Relaxed surfaces of La2Rh7 (R-3m)

Miller indices refer to the conventional cell with roughly a = 5.3 Å, c = 40.0 Å. A slab's termination, or an adsorbate's site, needn't be the most stable one. Unless it was free, the lattice is the bulk crystal's, which may come from another functional.

A (0001) slab (8 La and 28 Rh atoms), relaxed in RPBE with the first 21 atoms held:
36
Lattice="5.3762 0 0 0 9.3119 0 0 0 28.9902" pbc="T T F"
Rh 0 9.259 6.706
La 2.688 1.468 7.304
La 0 6.297 7.377
Rh 0 1.569 8.859
Rh 1.346 3.889 8.891
Rh 4.03 3.889 8.891
Rh 2.688 6.207 8.905
Rh 1.357 8.529 8.896
Rh 4.019 8.529 8.896
Rh 0 0 11.039
Rh 0 3.104 11.034
Rh 2.688 4.656 11.039
Rh 2.688 7.76 11.034
La 2.688 1.552 11.231
La 0 6.208 11.231
Rh 0 1.552 13.245
Rh 1.344 3.88 13.245
Rh 4.032 3.88 13.245
Rh 2.688 6.208 13.245
Rh 1.344 8.536 13.245
Rh 4.032 8.536 13.245
La 2.688 1.554 15.294
La 0 6.204 15.265
Rh 0 3.085 15.425
Rh 2.688 4.704 15.442
Rh 2.688 7.779 15.462
Rh 0 9.258 15.47
Rh 0 1.535 17.615
Rh 1.356 3.887 17.567
Rh 4.02 3.887 17.567
Rh 2.688 6.211 17.594
Rh 1.347 8.526 17.622
Rh 4.029 8.526 17.622
La 0 6.109 19.125
La 2.688 1.654 19.182
Rh 0 3.17 19.764

A (0001) slab with O added as an adsorbate (16 La, 1 O and 56 Rh atoms), relaxed in RPBE with the first 42 atoms held:
73
Lattice="5.3762 9.3119 0 -5.3762 9.3119 0 0 0 28.9902" pbc="T T F"
Rh 0 9.259 6.706
Rh 0 18.571 6.706
La -2.688 10.78 7.304
La 2.688 10.78 7.304
La 0 6.297 7.377
La 0 15.609 7.377
Rh 0 1.569 8.859
Rh -1.346 3.889 8.891
Rh 1.346 3.889 8.891
Rh -2.688 6.207 8.905
Rh 2.688 6.207 8.905
Rh -4.019 8.529 8.896
Rh -1.357 8.529 8.896
Rh 1.357 8.529 8.896
Rh 4.019 8.529 8.896
Rh 0 10.881 8.859
Rh -1.346 13.201 8.891
Rh 1.346 13.201 8.891
Rh 0 0 11.039
Rh 0 3.104 11.034
Rh -2.688 4.656 11.039
Rh 2.688 4.656 11.039
Rh -2.688 7.76 11.034
Rh 2.688 7.76 11.034
Rh 0 9.312 11.039
Rh 0 12.416 11.034
La 0 6.208 11.231
La -2.688 10.864 11.231
La 2.688 10.864 11.231
La 0 15.52 11.231
Rh 0 1.552 13.245
Rh -1.344 3.88 13.245
Rh 1.344 3.88 13.245
Rh -2.688 6.208 13.245
Rh 2.688 6.208 13.245
Rh -4.032 8.536 13.245
Rh -1.344 8.536 13.245
Rh 1.344 8.536 13.245
Rh 4.032 8.536 13.245
Rh 0 10.864 13.245
Rh -1.344 13.192 13.245
Rh 1.344 13.192 13.245
La 0 6.222 15.329
La -2.7 10.874 15.297
La 2.7 10.874 15.297
La 0 15.496 15.26
Rh 0 3.106 15.42
Rh -2.679 4.717 15.443
Rh 2.679 4.717 15.443
Rh 0 12.388 15.422
Rh 0 18.51 15.443
Rh -2.699 7.784 15.458
Rh 2.699 7.784 15.458
Rh 0 9.28 15.459
Rh 0 1.55 17.584
Rh -1.353 3.88 17.57
Rh 1.353 3.88 17.57
Rh -2.698 6.229 17.59
Rh 2.698 6.229 17.59
Rh -4.034 8.546 17.618
Rh 4.034 8.546 17.618
Rh -1.37 8.588 17.597
Rh 1.37 8.588 17.597
Rh 0 10.868 17.61
Rh -1.36 13.209 17.56
Rh 1.36 13.209 17.56
La 0 15.448 19.1
La -2.731 10.955 19.184
La 2.731 10.955 19.184
La 0 6.212 19.364
Rh 0 3.2 19.737
Rh 0 12.474 19.736
O 0 4.734 20.945

A (0001) slab with O added as an adsorbate (16 La, 1 O and 56 Rh atoms), relaxed in RPBE with the first 42 atoms held:
73
Lattice="5.3762 9.3119 0 -5.3762 9.3119 0 0 0 28.9902" pbc="T T F"
Rh 0 9.259 6.706
Rh 0 18.571 6.706
La -2.688 10.78 7.304
La 2.688 10.78 7.304
La 0 6.297 7.377
La 0 15.609 7.377
Rh 0 1.569 8.859
Rh -1.346 3.889 8.891
Rh 1.346 3.889 8.891
Rh -2.688 6.207 8.905
Rh 2.688 6.207 8.905
Rh -4.019 8.529 8.896
Rh -1.357 8.529 8.896
Rh 1.357 8.529 8.896
Rh 4.019 8.529 8.896
Rh 0 10.881 8.859
Rh -1.346 13.201 8.891
Rh 1.346 13.201 8.891
Rh 0 0 11.039
Rh 0 3.104 11.034
Rh -2.688 4.656 11.039
Rh 2.688 4.656 11.039
Rh -2.688 7.76 11.034
Rh 2.688 7.76 11.034
Rh 0 9.312 11.039
Rh 0 12.416 11.034
La 0 6.208 11.231
La -2.688 10.864 11.231
La 2.688 10.864 11.231
La 0 15.52 11.231
Rh 0 1.552 13.245
Rh -1.344 3.88 13.245
Rh 1.344 3.88 13.245
Rh -2.688 6.208 13.245
Rh 2.688 6.208 13.245
Rh -4.032 8.536 13.245
Rh -1.344 8.536 13.245
Rh 1.344 8.536 13.245
Rh 4.032 8.536 13.245
Rh 0 10.864 13.245
Rh -1.344 13.192 13.245
Rh 1.344 13.192 13.245
La 0.015 6.197 15.25
La -2.688 10.839 15.292
La 2.688 10.907 15.347
La -0.015 15.509 15.25
Rh -0.023 3.086 15.421
Rh 0.023 12.398 15.421
Rh -2.688 13.946 15.399
Rh -2.688 4.721 15.455
Rh -2.688 7.75 15.463
Rh 2.688 7.935 15.452
Rh 0.032 9.236 15.489
Rh -0.032 18.548 15.489
Rh 1.363 3.892 17.53
Rh 2.688 6.198 17.451
Rh -1.363 13.204 17.53
Rh 0.034 1.554 17.605
Rh -1.335 3.92 17.583
Rh -2.688 6.217 17.608
Rh -4.033 8.515 17.604
Rh -1.344 8.515 17.604
Rh -0.034 10.866 17.605
Rh 1.335 13.232 17.583
Rh 1.341 8.551 17.714
Rh 4.035 8.551 17.714
La 0.097 6.163 19.09
La -0.097 15.475 19.09
La -2.688 10.97 19.182
O 2.688 8.803 19.337
La 2.688 11.036 19.369
Rh 0.086 3.202 19.749
Rh -0.086 12.514 19.749

A (0001) slab with O added as an adsorbate (16 La, 1 O and 56 Rh atoms), relaxed in RPBE with the first 42 atoms held:
73
Lattice="5.3762 9.3119 0 -5.3762 9.3119 0 0 0 28.9902" pbc="T T F"
Rh 0 9.259 6.706
Rh 0 18.571 6.706
La -2.688 10.78 7.304
La 2.688 10.78 7.304
La 0 6.297 7.377
La 0 15.609 7.377
Rh 0 1.569 8.859
Rh -1.346 3.889 8.891
Rh 1.346 3.889 8.891
Rh -2.688 6.207 8.905
Rh 2.688 6.207 8.905
Rh -4.019 8.529 8.896
Rh -1.357 8.529 8.896
Rh 1.357 8.529 8.896
Rh 4.019 8.529 8.896
Rh 0 10.881 8.859
Rh -1.346 13.201 8.891
Rh 1.346 13.201 8.891
Rh 0 0 11.039
Rh 0 3.104 11.034
Rh -2.688 4.656 11.039
Rh 2.688 4.656 11.039
Rh -2.688 7.76 11.034
Rh 2.688 7.76 11.034
Rh 0 9.312 11.039
Rh 0 12.416 11.034
La 0 6.208 11.231
La -2.688 10.864 11.231
La 2.688 10.864 11.231
La 0 15.52 11.231
Rh 0 1.552 13.245
Rh -1.344 3.88 13.245
Rh 1.344 3.88 13.245
Rh -2.688 6.208 13.245
Rh 2.688 6.208 13.245
Rh -4.032 8.536 13.245
Rh -1.344 8.536 13.245
Rh 1.344 8.536 13.245
Rh 4.032 8.536 13.245
Rh 0 10.864 13.245
Rh -1.344 13.192 13.245
Rh 1.344 13.192 13.245
La 0 6.212 15.261
La -2.696 10.864 15.302
La 2.696 10.864 15.302
La 0 15.492 15.258
Rh 0 3.123 15.425
Rh -2.68 4.691 15.433
Rh 2.68 4.691 15.433
Rh 0 12.377 15.428
Rh -2.697 7.783 15.46
Rh 2.697 7.783 15.46
Rh 0 9.269 15.463
Rh 0 18.533 15.458
Rh 0 1.539 17.597
Rh -1.35 3.889 17.605
Rh 1.35 3.889 17.605
Rh -2.682 6.207 17.583
Rh 2.682 6.207 17.583
Rh -4.028 8.528 17.618
Rh -1.346 8.528 17.609
Rh 1.346 8.528 17.609
Rh 4.028 8.528 17.618
Rh 0 10.84 17.61
Rh -1.364 13.188 17.565
Rh 1.364 13.188 17.565
La 0 6.124 19.111
La 0 15.425 19.106
La -2.691 10.918 19.23
La 2.691 10.918 19.23
Rh 0 3.022 19.732
Rh 0 12.45 19.746
O 0 2.508 21.447

A (0001) slab (16 La and 56 Rh atoms), relaxed in RPBE with the first 42 atoms held:
72
Lattice="5.3762 9.3119 0 -5.3762 9.3119 0 0 0 28.9902" pbc="T T F"
Rh 0 9.259 6.706
Rh 0 18.571 6.706
La -2.688 10.78 7.304
La 2.688 10.78 7.304
La 0 6.297 7.377
La 0 15.609 7.377
Rh 0 1.569 8.859
Rh -1.346 3.889 8.891
Rh 1.346 3.889 8.891
Rh -2.688 6.207 8.905
Rh 2.688 6.207 8.905
Rh -4.019 8.529 8.896
Rh -1.357 8.529 8.896
Rh 1.357 8.529 8.896
Rh 4.019 8.529 8.896
Rh 0 10.881 8.859
Rh -1.346 13.201 8.891
Rh 1.346 13.201 8.891
Rh 0 0 11.039
Rh 0 3.104 11.034
Rh -2.688 4.656 11.039
Rh 2.688 4.656 11.039
Rh -2.688 7.76 11.034
Rh 2.688 7.76 11.034
Rh 0 9.312 11.039
Rh 0 12.416 11.034
La 0 6.208 11.231
La -2.688 10.864 11.231
La 2.688 10.864 11.231
La 0 15.52 11.231
Rh 0 1.552 13.245
Rh -1.344 3.88 13.245
Rh 1.344 3.88 13.245
Rh -2.688 6.208 13.245
Rh 2.688 6.208 13.245
Rh -4.032 8.536 13.245
Rh -1.344 8.536 13.245
Rh 1.344 8.536 13.245
Rh 4.032 8.536 13.245
Rh 0 10.864 13.245
Rh -1.344 13.192 13.245
Rh 1.344 13.192 13.245
La 0 6.195 15.275
La -2.684 10.865 15.288
La 2.684 10.865 15.288
La 0 15.525 15.261
Rh 0 3.065 15.424
Rh -2.699 4.71 15.438
Rh 2.699 4.71 15.438
Rh 0 12.396 15.422
Rh -2.681 7.773 15.459
Rh 2.681 7.773 15.459
Rh 0 9.255 15.467
Rh 0 18.605 15.471
Rh -1.36 3.886 17.549
Rh 1.36 3.886 17.549
Rh 0 1.54 17.637
Rh -2.696 6.211 17.592
Rh 2.696 6.211 17.592
Rh -4.028 8.531 17.614
Rh -1.345 8.52 17.621
Rh 1.345 8.52 17.621
Rh 4.028 8.531 17.614
Rh 0 10.843 17.605
Rh -1.352 13.201 17.562
Rh 1.352 13.201 17.562
La 0 15.428 19.111
La 0 6.083 19.152
La -2.685 10.959 19.168
La 2.685 10.959 19.168
Rh 0 3.278 19.762
Rh 0 12.459 19.754

A (0001) slab with CO added as an adsorbate (1 C, 16 La, 1 O and 56 Rh atoms), relaxed in RPBE with the first 42 atoms held:
74
Lattice="5.3762 9.3119 0 -5.3762 9.3119 0 0 0 28.9902" pbc="T T F"
Rh 0 9.259 6.706
Rh 0 18.571 6.706
La -2.688 10.78 7.304
La 2.688 10.78 7.304
La 0 6.297 7.377
La 0 15.609 7.377
Rh 0 1.569 8.859
Rh -1.346 3.889 8.891
Rh 1.346 3.889 8.891
Rh -2.688 6.207 8.905
Rh 2.688 6.207 8.905
Rh -4.019 8.529 8.896
Rh -1.357 8.529 8.896
Rh 1.357 8.529 8.896
Rh 4.019 8.529 8.896
Rh 0 10.881 8.859
Rh -1.346 13.201 8.891
Rh 1.346 13.201 8.891
Rh 0 0 11.039
Rh 0 3.104 11.034
Rh -2.688 4.656 11.039
Rh 2.688 4.656 11.039
Rh -2.688 7.76 11.034
Rh 2.688 7.76 11.034
Rh 0 9.312 11.039
Rh 0 12.416 11.034
La 0 6.208 11.231
La -2.688 10.864 11.231
La 2.688 10.864 11.231
La 0 15.52 11.231
Rh 0 1.552 13.245
Rh -1.344 3.88 13.245
Rh 1.344 3.88 13.245
Rh -2.688 6.208 13.245
Rh 2.688 6.208 13.245
Rh -4.032 8.536 13.245
Rh -1.344 8.536 13.245
Rh 1.344 8.536 13.245
Rh 4.032 8.536 13.245
Rh 0 10.864 13.245
Rh -1.344 13.192 13.245
Rh 1.344 13.192 13.245
La 0.001 6.212 15.265
La -2.682 10.864 15.297
La 2.681 10.864 15.296
La 0 15.508 15.267
Rh -0.001 3.091 15.422
Rh -2.69 4.711 15.432
Rh 2.692 4.711 15.432
Rh -0.001 12.386 15.427
Rh -2.684 7.783 15.462
Rh 2.684 7.784 15.462
Rh 0 9.258 15.471
Rh 0 18.55 15.451
Rh -1.346 3.888 17.542
Rh 1.346 3.887 17.54
Rh -0.001 1.544 17.568
Rh -2.686 6.216 17.593
Rh 2.687 6.215 17.592
Rh -4.03 8.529 17.62
Rh -1.346 8.533 17.622
Rh 1.347 8.533 17.623
Rh 4.031 8.528 17.62
Rh 0 10.847 17.62
Rh -1.356 13.204 17.57
Rh 1.357 13.204 17.569
La 0.003 6.056 19.141
La 0.002 15.439 19.117
La -2.767 10.996 19.219
La 2.768 10.994 19.218
Rh 0.002 12.467 19.74
Rh 0.002 3.127 19.87
C 0.008 3.157 21.709
O 0.013 3.177 22.89

A (0001) slab (8 La and 28 Rh atoms), relaxed in r2SCAN with the first 18 atoms held:
36
Lattice="5.3013 0 0 0 9.1821 0 0 0 28.8149" pbc="T T F"
Rh 0 0 12.23
Rh 0 3.061 12.224
Rh 2.651 4.591 12.23
Rh 2.651 7.652 12.224
La 2.651 1.53 12.42
La 0 6.121 12.42
Rh 0 1.53 14.407
Rh 1.325 3.826 14.407
Rh 3.976 3.826 14.407
Rh 2.651 6.121 14.407
Rh 1.325 8.417 14.407
Rh 3.976 8.417 14.407
La 2.651 1.53 16.395
La 0 6.121 16.395
Rh 0 0 16.59
Rh 0 3.061 16.585
Rh 2.651 4.591 16.59
Rh 2.651 7.652 16.585
Rh 0 9.127 7.973
La 2.651 1.46 8.53
La 0 6.2 8.599
Rh 0 1.547 10.085
Rh 1.327 3.835 10.116
Rh 3.974 3.835 10.116
Rh 2.651 6.122 10.129
Rh 1.339 8.412 10.122
Rh 3.962 8.412 10.122
Rh 0 1.513 18.729
Rh 1.339 3.83 18.693
Rh 3.962 3.83 18.693
Rh 2.651 6.121 18.686
Rh 1.327 8.408 18.699
Rh 3.974 8.408 18.699
La 0 6.042 20.215
La 2.651 1.601 20.285
Rh 0 3.115 20.841

A (10-11) slab (12 La and 42 Rh atoms), relaxed in r2SCAN with the first 20 atoms held:
54
Lattice="5.3013 0 0 -2.6506 13.2635 0 0 0 29.0526" pbc="T T F"
Rh 2.651 11.176 12.112
La 0 8.871 12.38
Rh 2.651 6.897 12.61
La 0 4.922 12.839
Rh 2.651 2.617 13.108
La 0 1.14 13.278
Rh 2.651 9.242 13.878
Rh 2.651 4.911 14.381
Rh -1.325 11.441 14.393
Rh 1.325 11.441 14.393
Rh 2.651 0.53 14.89
Rh -1.325 7.161 14.89
Rh 1.325 7.161 14.89
Rh 1.326 2.882 15.387
Rh 3.975 2.882 15.387
Rh 0 9.412 15.399
Rh 0 5.081 15.902
La 2.651 13.183 16.501
Rh 0 11.706 16.672
La 2.651 9.401 16.941
Rh 0.001 6.415 8.114
La 2.651 8.561 8.199
Rh 0 2 8.567
La 2.651 4.411 8.582
La 2.652 0.378 8.687
Rh 0.001 8.738 9.306
Rh 0 4.367 9.751
Rh -1.298 10.946 9.879
Rh 1.298 10.947 9.878
Rh -2.65 13.255 10.264
Rh -1.309 6.624 10.36
Rh 1.308 6.623 10.361
Rh 1.333 2.304 10.797
Rh 3.969 2.303 10.797
Rh 2.65 8.877 10.9
Rh 2.651 4.544 11.379
La 0 12.662 11.983
Rh 0 7.456 17.174
La 2.651 5.464 17.413
Rh 0.001 3.293 17.716
La 2.651 1.716 17.83
Rh -0.001 9.886 18.727
Rh -1.305 12.144 18.902
Rh 1.307 12.142 18.903
Rh 0 5.474 19.33
Rh -1.345 7.733 19.345
Rh 1.348 7.733 19.342
Rh 0 1.086 19.623
Rh 2.652 9.977 19.662
Rh 1.362 3.305 19.907
Rh 3.94 3.305 19.906
Rh 2.651 5.589 20.137
La 2.652 0.398 21.125
Rh 2.652 12.23 21.095

A (11-29) slab (20 La and 70 Rh atoms), relaxed in r2SCAN with the first 23 atoms held:
90
Lattice="9.1821 0 0 -1.5303 15.3887 0 0 0 26.9435" pbc="T T F"
La 4.591 5.109 11.59
Rh 1.531 1.11 12.272
Rh 4.591 11.441 12.315
Rh -0.001 6.383 12.359
La 6.121 2.383 13.041
La 0 13.143 13.343
Rh 3.825 0.426 13.406
Rh 8.417 0.425 13.408
Rh 3.061 13.31 13.444
Rh 6.121 13.305 13.44
Rh 3.061 3.062 13.45
Rh 2.296 5.697 13.494
Rh 6.887 5.698 13.493
Rh 1.53 8.202 13.457
Rh 7.652 8.207 13.46
Rh 2.296 10.756 13.45
Rh 6.887 10.756 13.45
La 4.591 8.369 13.558
La 0 3.74 13.859
Rh 4.592 15.129 14.542
Rh 4.59 5.013 14.628
Rh 0 10.071 14.585
La 1.53 1.014 15.31
Rh 0.035 9.156 8.17
La 5.862 4.951 8.363
La 1.617 0.338 8.936
Rh 4.776 0.679 8.865
Rh 8.375 3.252 8.941
Rh 1.615 11.102 8.869
Rh 3.826 3.246 8.954
Rh 3.128 5.835 9.02
Rh 6.944 8.372 9.011
Rh 7.514 10.933 9.027
La 4.518 10.966 9.005
Rh 6.842 13.513 9.025
Rh 7.579 0.544 9.084
La 0.072 6.511 9.106
Rh 2.318 8.513 9.089
Rh 2.328 13.661 9.076
Rh 4.64 7.762 9.945
Rh -0.013 12.811 9.989
Rh 6.121 2.562 10.061
La 1.534 3.763 10.743
Rh 3.84 1.698 11.084
Rh 7.645 4.522 11.103
Rh 6.104 9.653 11.088
La 4.562 14.541 11.12
Rh 7.675 14.735 11.127
Rh 8.403 1.86 11.181
Rh 2.285 7.05 11.235
Rh 6.917 7.079 11.22
La 0.026 9.754 11.245
Rh 2.297 12.083 11.163
Rh 6.892 12.197 11.234
Rh 3.167 9.543 11.289
Rh 1.447 14.613 11.286
La 4.572 11.792 15.633
Rh 1.4 11.971 15.616
Rh 6.908 4.216 15.687
Rh 3.096 6.877 15.658
Rh 6.903 9.311 15.659
Rh 2.285 9.44 15.723
Rh 6.862 14.414 15.681
Rh 2.301 14.455 15.662
Rh 7.673 1.574 15.811
Rh 2.286 4.373 15.785
Rh 6.145 6.725 15.842
La 0.027 6.949 15.782
Rh 7.712 11.84 15.852
La 4.599 2.368 16.153
Rh -0.007 3.555 16.86
Rh 4.603 8.665 16.894
Rh -0.042 13.751 16.993
Rh 7.636 5.519 17.848
Rh 2.229 7.985 17.844
Rh 6.137 10.621 17.827
Rh 2.285 12.981 17.798
La 4.52 15.026 17.813
Rh 3.061 0.265 17.884
Rh 2.279 2.815 17.939
Rh 6.893 2.873 17.939
Rh 6.969 8.103 17.891
La 0.056 10.441 17.934
Rh 6.828 13.151 17.898
Rh 1.455 5.38 18.03
La 4.486 5.831 18.036
Rh 3.11 10.462 17.987
La 0.272 1.2 18.558
Rh -0.006 7.387 18.791
Rh 4.558 12.455 18.811

A (01-12) slab (12 La and 42 Rh atoms), relaxed in r2SCAN with the first 18 atoms held:
54
Lattice="5.3013 0 0 0 13.5257 0 0 0 28.3827" pbc="T T F"
Rh 2.651 7.504 12.292
Rh 1.325 5.205 12.543
Rh 3.976 5.205 12.543
Rh 0 2.905 12.795
Rh 1.325 9.401 13.519
Rh 3.977 9.401 13.519
La 2.651 12.566 13.468
Rh 0 0.489 13.805
Rh 0 7.152 13.781
La 2.651 2.749 14.329
Rh 0 4.685 14.779
Rh 0 11.448 14.779
La 2.651 6.621 15.229
Rh 0 2.218 15.777
Rh 0 8.882 15.753
Rh 1.325 13.495 16.04
Rh 3.977 13.495 16.04
La 2.651 10.33 16.091
Rh 0 8.468 8.12
Rh 1.31 6.183 8.215
Rh 3.991 6.183 8.215
Rh 2.651 3.916 8.568
La 0 13.459 8.857
Rh 2.651 8.281 8.961
Rh 1.291 10.521 9.141
Rh 4.01 10.521 9.141
Rh 2.651 1.52 9.343
La 0 3.87 9.851
Rh 2.651 12.532 10.199
Rh 2.651 5.839 10.36
La 0 7.716 10.755
Rh 2.651 3.287 11.227
Rh 2.651 9.834 11.216
Rh 1.312 1.01 11.52
Rh 3.989 1.01 11.52
La 0 11.367 11.64
Rh 0 6.484 16.724
Rh 1.332 4.18 17.012
Rh 3.97 4.18 17.012
Rh 2.651 1.881 17.25
La 0 11.477 17.874
Rh 1.32 8.39 18.049
Rh 3.982 8.39 18.049
Rh 2.651 12.895 18.193
Rh 2.651 6.111 18.384
La 0 1.547 18.779
Rh 2.651 3.569 19.174
Rh 2.651 10.402 19.275
La 0 5.633 19.433
Rh 2.651 1.201 20.019
Rh 2.651 7.959 20.261
Rh 1.289 12.404 20.352
Rh 4.012 12.404 20.352
La 0 9.477 20.662

A (0001) slab (4 La and 14 Rh atoms), relaxed in r2SCAN with the first 7 atoms held:
18
Lattice="5.3013 0 0 -2.6506 4.591 0 0 0 28.023" pbc="T T F"
Rh 0 0 12.23
Rh 0 3.061 12.224
La 2.651 1.53 12.42
Rh 0 1.53 14.407
Rh -1.325 3.826 14.407
Rh 1.325 3.826 14.407
La 2.651 1.53 16.395
Rh 0 0 7.996
La 2.651 1.53 8.453
Rh 0 1.541 10.114
Rh -1.316 3.821 10.114
Rh 1.316 3.821 10.114
Rh 0 0 16.585
Rh 0 3.061 16.593
Rh 0 1.529 18.708
Rh -1.326 3.826 18.708
Rh 1.326 3.826 18.708
La 2.651 1.53 20.117

A (11-29) slab (20 La and 70 Rh atoms), relaxed in r2SCAN with the first 35 atoms held:
90
Lattice="9.1821 0 0 -1.5303 15.3887 0 0 0 26.3043" pbc="T T F"
La 1.53 5.972 11.16
Rh -0.766 8.643 11.225
Rh 3.825 8.644 11.223
Rh 0 1.037 11.277
Rh 3.061 1.031 11.274
Rh 3.826 3.585 11.267
Rh 8.417 3.585 11.267
Rh 4.591 6.139 11.261
Rh 7.652 6.134 11.257
Rh 3.061 11.28 11.267
Rh 2.296 13.916 11.311
Rh 6.887 13.916 11.31
La 6.121 1.198 11.375
La 0 11.958 11.676
Rh 1.53 2.9 12.402
Rh 6.122 7.958 12.359
Rh 4.59 13.231 12.445
La 1.53 9.232 13.127
La 6.121 4.602 13.429
Rh 3.826 2.216 13.536
Rh 8.417 2.216 13.536
Rh 0 4.769 13.53
Rh 3.061 4.764 13.527
Rh 3.825 7.273 13.494
Rh 8.417 7.274 13.493
Rh 7.652 9.91 13.536
Rh 3.061 15.056 13.546
Rh 6.121 15.05 13.543
Rh 2.296 12.547 13.579
Rh 6.887 12.546 13.58
La 0 15.217 13.644
La 4.591 10.588 13.946
Rh 1.531 6.589 14.628
Rh 6.121 1.531 14.671
Rh -0.001 11.861 14.714
Rh 6.06 10.796 8.134
Rh 6.126 0.529 8.176
Rh 1.546 5.56 8.153
La 1.206 11.706 8.397
La 6.138 7.306 8.96
Rh 0.064 7.533 9.007
Rh 3.003 7.503 9.026
Rh -0.848 10.021 9.02
Rh 3.879 10.016 9.043
Rh 4.595 2.412 9.066
La 1.526 2.483 9.068
Rh 7.639 2.451 9.053
Rh 3.765 4.922 9.111
Rh 8.5 4.944 9.118
Rh 7.656 12.635 9.115
Rh 2.311 15.298 9.115
Rh 6.876 15.285 9.117
La 4.607 13.337 9.239
Rh 1.521 9.417 10.047
Rh 0.016 14.637 9.983
Rh 6.129 4.33 10.053
La 6.094 10.646 10.948
La 6.143 7.871 15.393
La 1.494 3.223 15.637
Rh 3.812 0.781 15.747
Rh 7.533 3.433 15.664
Rh 3.86 5.901 15.723
Rh 7.67 13.733 15.725
Rh 8.448 0.925 15.85
Rh 8.424 5.907 15.759
Rh 2.304 11.077 15.776
Rh 3.094 8.424 15.897
Rh 6.878 11.225 15.886
Rh 1.568 13.59 15.903
La 4.631 13.815 15.881
Rh 4.613 3.307 15.984
La 0.04 9.118 16.295
Rh 1.547 0.111 16.926
Rh 6.094 5.251 16.981
Rh 4.57 10.435 16.967
Rh 2.948 2.148 17.822
La 6.167 1.908 17.861
Rh 8.4 4.355 17.883
La 1.56 6.179 17.935
Rh 3.062 12.427 17.862
Rh 3.6 4.709 17.989
Rh 7.722 7.094 17.984
Rh 2.285 9.701 18.02
Rh 6.857 9.671 18.042
La -0.112 12.582 18.02
Rh 6.879 14.794 17.954
Rh 2.354 14.912 17.975
Rh 0.17 1.99 18.076
Rh 6.001 12.332 18.07
La 4.878 8.022 18.604

A (01-18) slab (16 La and 56 Rh atoms), relaxed in r2SCAN with the first 27 atoms held:
72
Lattice="5.3013 0 0 0 17.9851 0 0 0 28.7642" pbc="T T F"
Rh 2.651 15.034 12.109
La 0 3.981 12.283
Rh 2.651 17.633 12.434
Rh 0 8.715 12.504
Rh 2.651 2.359 12.865
Rh 0 11.352 12.865
Rh 0 13.988 13.226
Rh 2.651 5.07 13.296
La 0 0.737 13.447
Rh 2.651 7.669 13.621
Rh 1.325 16.07 14.116
Rh 3.977 16.07 14.116
La 2.651 12.808 14.218
Rh 1.325 9.789 14.546
Rh 3.976 9.789 14.546
La 0 6.77 14.875
Rh 1.326 3.508 14.977
Rh 3.975 3.508 14.977
Rh 0 11.909 15.472
La 2.651 0.856 15.646
Rh 0 14.508 15.797
Rh 2.651 5.59 15.867
Rh 2.651 8.226 16.228
Rh 0 17.219 16.228
Rh 2.651 10.863 16.589
Rh 0 1.945 16.659
La 2.651 15.597 16.81
Rh 1.309 15.978 8.01
Rh 3.992 15.978 8.01
La 0 13.166 8.289
Rh 1.334 9.77 8.355
Rh 3.968 9.77 8.355
La 2.651 7.238 8.742
Rh 0 0.119 8.896
Rh 2.651 11.816 9.214
Rh 0 2.871 9.257
Rh 0 5.458 9.617
Rh 2.651 14.452 9.557
Rh 2.651 17.31 9.708
La 2.651 3.573 9.761
Rh 0 8.219 9.944
Rh 0 10.894 10.243
Rh 1.317 1.229 10.846
Rh 3.984 1.229 10.846
La 0 16.007 10.883
Rh 1.307 12.951 11.204
Rh 3.994 12.951 11.204
La 2.651 9.882 11.488
Rh 1.353 6.649 11.558
Rh 3.948 6.649 11.558
Rh 0 4.566 16.922
Rh 1.298 12.932 17.526
Rh 4.004 12.932 17.526
La 0 9.675 17.609
Rh 1.319 6.625 17.904
Rh 3.982 6.625 17.904
La 2.651 3.599 18.133
Rh 1.314 0.375 18.275
Rh 3.987 0.375 18.275
Rh 2.651 8.745 18.769
Rh 2.651 11.381 19.153
La 0 15.972 19.276
Rh 0 2.386 19.364
Rh 0 4.96 19.474
Rh 2.651 14.123 19.465
Rh 2.651 16.681 19.809
Rh 2.651 1.696 20.008
Rh 0 7.629 20.001
La 0 12.333 20.355
La 2.651 6.736 20.714
Rh 1.31 9.787 20.707
Rh 3.991 9.787 20.707
